Relaxed point defects in YCa2Pt (P21/c)

Each is one defect in a periodic cell, named by the atoms that it adds and removes. Nearby atoms may have rearranged, and its site needn't be the most stable one. Unless it was free, the lattice is the bulk crystal's, which may come from another functional.

One interstitial H atom (Ca8HPt4Y4), relaxed in r2SCAN with the lattice free:
17
Lattice="0.0006 6.5832 -0.0075 -0.0646 -0.0085 7.4751 9.7058 0.0011 0.0159" pbc="T T T"
Ca 2.381 5.605 0.327
Pt 7.55 3.584 0.928
Y 0.454 2.127 1.355
Ca 4.004 2.131 1.363
Y 9.085 5.403 2.528
Ca 5.539 5.32 2.566
Pt 2.009 0.265 2.904
Ca 7.15 2.304 3.489
H 4.761 3.241 3.791
Ca 2.372 4.179 4.094
Pt 7.512 6.218 4.679
Ca 3.982 1.163 5.017
Y 0.436 1.079 5.054
Ca 5.517 4.352 6.22
Y 9.068 4.356 6.228
Pt 1.971 2.899 6.655
Ca 7.141 0.878 7.255
